Relaxed surfaces of NBa4BiSe (I4mm)

Miller indices refer to the conventional cell with roughly a = 5.2 Å, c = 18.5 Å. A slab's termination, or an adsorbate's site, needn't be the most stable one. Unless it was free, the lattice is the bulk crystal's, which may come from another functional.

A (001) slab (8 Ba, 2 Bi, 2 N and 2 Se atoms), relaxed in r2SCAN with the first 4 atoms held:
14
Lattice="5.2333 0 0 0 5.2333 0 0 0 31.4458" pbc="T T F"
Se 2.617 2.617 13.843
Ba 0 0 14.282
Ba 2.617 2.617 17.163
Bi 0 0 17.949
Ba 0 0 8.137
Bi 2.617 2.617 8.681
Ba 2.617 0 11.332
Ba 0 2.617 11.332
N 0 0 11.825
Ba 2.617 0 20.636
Ba 0 2.617 20.636
N 2.617 2.617 21.223
Se 0 0 22.974
Ba 2.617 2.617 23.557

A (110) slab (16 Ba, 4 Bi, 4 N and 4 Se atoms), relaxed in r2SCAN with the first 12 atoms held:
28
Lattice="7.401 0 0 -3.7005 9.2634 0 0 0 30.6021" pbc="T T F"
Se 0 1.972 13.451
Ba 3.701 2.411 13.451
Ba 0 5.292 13.451
Bi 3.701 6.077 13.451
N 0 9.244 13.451
Ba -1.85 8.699 15.301
Ba 1.85 8.699 15.301
Se 3.701 1.972 17.151
Ba 0 2.411 17.151
Ba 3.701 5.292 17.151
Bi 0 6.077 17.151
N 3.701 9.244 17.151
Ba -1.747 9.008 8.158
N 0.229 0.049 9.737
Bi -0.195 6.1 9.718
Se 3.495 2.133 10.044
Ba 3.602 5.363 9.964
Ba -0.05 2.487 10.102
Ba 1.682 8.774 11.204
Ba -1.937 8.664 11.784
Ba 1.764 8.664 18.818
Ba -2.019 8.774 19.398
Ba 3.65 2.487 20.5
Se -0.205 2.133 20.558
Ba -0.098 5.363 20.638
N 3.93 0.049 20.865
Bi 3.506 6.1 20.884
Ba 1.953 9.008 22.445

A (101) slab (12 Ba, 3 Bi, 3 N and 3 Se atoms), relaxed in r2SCAN with the first 7 atoms held:
21
Lattice="5.2333 0 0 -2.6167 9.6259 0 0 0 29.9824" pbc="T T F"
Ba 0 6.238 12.936
N 2.617 6.762 13.084
Ba 2.617 9.101 13.745
Bi 0 3.003 14.742
Ba 2.617 5.527 15.454
Se 0 7.967 16.144
Ba 2.617 1.536 17.046
Ba 0 7.523 7.646
N 2.617 8.243 8.167
Ba 0 0.772 9.227
Bi 0 4.386 9.817
Ba 2.617 6.751 10.288
Se 0 9.407 11.242
Ba 2.617 3.033 11.959
Ba 0 4.767 17.976
N 2.617 5.273 18.328
Ba 2.617 7.75 18.581
Bi 0 1.703 19.983
Ba 2.617 4.595 20.683
Se 0 6.838 20.714
Ba 2.617 0.141 21.621

A (103) slab (16 Ba, 4 Bi, 4 N and 4 Se atoms), relaxed in r2SCAN with the first 11 atoms held:
28
Lattice="5.2333 0 0 -2.6167 12.1422 0 0 0 31.697" pbc="T T F"
Se 0 1.805 13.532
Ba 2.617 10.321 13.889
Bi 2.617 6.629 14.19
N 0 10.736 14.241
Ba 0 4.338 15.678
Ba 2.617 0.448 15.812
Ba 0 8.629 15.885
Se 2.617 10.564 17.524
Ba 2.617 6.937 17.881
Bi 2.617 3.245 18.182
N 0 7.353 18.234
Ba 2.617 4.117 8.518
Ba 0 1.474 9.875
N 2.617 2.25 9.998
Se 0 4.895 10.101
Bi 2.617 9.981 10.36
Ba 0 7.732 11.569
Ba 0 11.872 11.796
Ba 2.617 3.67 12.113
Ba 0 1.004 19.607
Ba 0 9.334 19.659
Ba 0 5.213 19.83
Se 2.617 7.611 21.532
Bi 0 12.107 22.02
Ba 2.617 3.493 22.373
N 0 4.498 22.358
Ba 0 6.556 23.347
Ba 2.617 10.383 23.269
